Relaxed structures from a DFT study of these cases:
- perovskite CaTiO3 with 7 Zr for Ti in 8 formula units; one quasi-random cell, stress-free
- perovskite CaZrO3; stress-free

They can include metastable forms, forms that only their symmetry keeps from distorting, and reference structures, such as a clean host or a free molecule. Many lattices were held, and may come from another functional. Learned potentials proposed many of the starting structures, and made any amorphous part.

A crystal, started in the perovskite structure (Ca8TiZr7O24), relaxed in PBEsol with the lattice free:
{"group": "P-1", "cell": {"a": 7.927, "b": 7.944, "c": 7.946, "alpha": 88.06, "beta": 89.87, "gamma": 89.78}, "sites": [["Ca", "2i", 0.2436, 0.2732, 0.2856], ["Ca", "2i", 0.2442, 0.2867, 0.7631], ["Ca", "2i", 0.2465, 0.7779, 0.2731], ["Ca", "2i", 0.2482, 0.7673, 0.7813], ["O", "2i", 0.0483, 0.2576, 0.5458], ["O", "2i", 0.0497, 0.5455, 0.7408], ["O", "2i", 0.0588, 0.0499, 0.2492], ["O", "2i", 0.0609, 0.7481, 0.0483], ["O", "2i", 0.2413, 0.53, 0.4374], ["O", "2i", 0.2494, 0.4232, 0.031], ["O", "2i", 0.2495, 0.0358, 0.9201], ["O", "2i", 0.2496, 0.927, 0.5354], ["O", "2i", 0.4374, 0.7484, 0.0521], ["O", "2i", 0.4395, 0.0549, 0.249], ["O", "2i", 0.4442, 0.2493, 0.5551], ["O", "2i", 0.4451, 0.553, 0.7481], ["Ti", "1g", 0, 0.5, 0.5], ["Zr", "1a", 0, 0, 0], ["Zr", "1b", 0, 0, 0.5], ["Zr", "1c", 0, 0.5, 0], ["Zr", "1d", 0.5, 0, 0], ["Zr", "1e", 0.5, 0.5, 0], ["Zr", "1f", 0.5, 0, 0.5], ["Zr", "1h", 0.5, 0.5, 0.5]]}

A crystal, started in the perovskite structure (Ca8TiZr7O24), relaxed in r2SCAN+rVV10 with the lattice free:
{"group": "P-1", "cell": {"a": 7.943, "b": 7.961, "c": 7.962, "alpha": 88.07, "beta": 89.87, "gamma": 89.79}, "sites": [["Ca", "2i", 0.2438, 0.2734, 0.2855], ["Ca", "2i", 0.2443, 0.2865, 0.7633], ["Ca", "2i", 0.2465, 0.7776, 0.2734], ["Ca", "2i", 0.248, 0.7674, 0.7809], ["O", "2i", 0.0477, 0.2577, 0.5464], ["O", "2i", 0.0492, 0.546, 0.7405], ["O", "2i", 0.0582, 0.0504, 0.2492], ["O", "2i", 0.0602, 0.748, 0.0487], ["O", "2i", 0.2411, 0.5299, 0.438], ["O", "2i", 0.2494, 0.4237, 0.0308], ["O", "2i", 0.2494, 0.0356, 0.9204], ["O", "2i", 0.2495, 0.9277, 0.5353], ["O", "2i", 0.438, 0.7483, 0.0527], ["O", "2i", 0.4401, 0.0555, 0.2489], ["O", "2i", 0.4451, 0.2492, 0.5557], ["O", "2i", 0.446, 0.5536, 0.748], ["Ti", "1g", 0, 0.5, 0.5], ["Zr", "1a", 0, 0, 0], ["Zr", "1b", 0, 0, 0.5], ["Zr", "1c", 0, 0.5, 0], ["Zr", "1d", 0.5, 0, 0], ["Zr", "1e", 0.5, 0.5, 0], ["Zr", "1f", 0.5, 0, 0.5], ["Zr", "1h", 0.5, 0.5, 0.5]]}

A crystal, started in the perovskite structure (Ca8TiZr7O24), relaxed in LDA with the lattice free:
{"group": "P-1", "cell": {"a": 7.85, "b": 7.872, "c": 7.875, "alpha": 87.92, "beta": 89.88, "gamma": 89.78}, "sites": [["Ca", "2i", 0.2435, 0.2739, 0.2873], ["Ca", "2i", 0.2439, 0.2884, 0.7636], ["Ca", "2i", 0.2465, 0.7794, 0.2739], ["Ca", "2i", 0.2478, 0.7678, 0.783], ["O", "2i", 0.0494, 0.2577, 0.5468], ["O", "2i", 0.051, 0.5465, 0.7405], ["O", "2i", 0.0605, 0.0511, 0.2491], ["O", "2i", 0.0626, 0.7479, 0.0495], ["O", "2i", 0.2411, 0.5306, 0.4356], ["O", "2i", 0.2495, 0.0363, 0.9173], ["O", "2i", 0.2495, 0.4205, 0.0317], ["O", "2i", 0.2496, 0.9243, 0.536], ["O", "2i", 0.4353, 0.7483, 0.0529], ["O", "2i", 0.4374, 0.0556, 0.2488], ["O", "2i", 0.4421, 0.2491, 0.5559], ["O", "2i", 0.443, 0.5538, 0.748], ["Ti", "1g", 0, 0.5, 0.5], ["Zr", "1a", 0, 0, 0], ["Zr", "1b", 0, 0, 0.5], ["Zr", "1c", 0, 0.5, 0], ["Zr", "1d", 0.5, 0, 0], ["Zr", "1e", 0.5, 0.5, 0], ["Zr", "1f", 0.5, 0, 0.5], ["Zr", "1h", 0.5, 0.5, 0.5]]}
